Relaxed structures from a DFT study of the gas-phase reaction WF6 + Si(OH)(CH3)(OSiH3)2 → W(OSi(CH3)(OSiH3)2)F5 + HF; second reactant: a molecular model of a silanol beside a methyl, surface modeled: a low-k organosilicate

They can include metastable forms and fragments. Learned potentials proposed many of the starting structures.

A free molecule (1 C, 5 F, 9 H, 3 O, 3 Si and 1 W atoms, singlet), relaxed in ωB97X-D3(BJ):
22
pbc="F F F"
W -1.315 1.566 1.386
C 1.195 0.967 -2.475
H 0.331 1.189 -3.119
H 1.896 0.334 -3.041
H 1.703 1.912 -2.231
Si 0.662 0.109 -0.946
O -0.433 1.1 -0.134
O 1.892 -0.126 0.071
Si 2.204 -1.033 1.418
H 2.948 -0.197 2.385
H 0.926 -1.505 2.005
H 3.027 -2.201 1.018
O -0.129 -1.269 -1.233
Si -1.538 -2.093 -1
H -1.437 -2.907 0.233
H -2.662 -1.131 -0.895
H -1.737 -2.975 -2.174
F -2.932 1.742 0.517
F -1.69 -0.22 1.724
F -2.161 1.947 2.994
F 0.257 1.424 2.359
F -1.006 3.367 1.138

The products' complex (1 C, 6 F, 10 H, 3 O, 3 Si and 1 W atoms, singlet), relaxed in ωB97X-D3(BJ):
24
pbc="F F F"
W -0.873 1.721 1.94
F 0.798 1.84 2.716
F -0.718 3.431 1.283
F -1.076 0.012 2.723
F -2.605 1.603 1.315
F -0.496 -2.003 1.131
F -1.576 2.413 3.512
C 0.681 1.761 -2.123
H 1.04 1.413 -3.103
H -0.219 2.375 -2.284
H 1.461 2.394 -1.674
Si 0.301 0.328 -1.042
O -0.212 0.977 0.439
H -0.758 -1.429 1.83
O -0.932 -0.534 -1.605
Si -1.59 -2.044 -1.718
H -2.128 -2.173 -3.096
H -2.696 -2.179 -0.744
H -0.549 -3.074 -1.495
O 1.604 -0.557 -0.718
Si 2.437 -1.396 0.433
H 2.069 -0.897 1.781
H 2.158 -2.843 0.306
H 3.879 -1.142 0.193
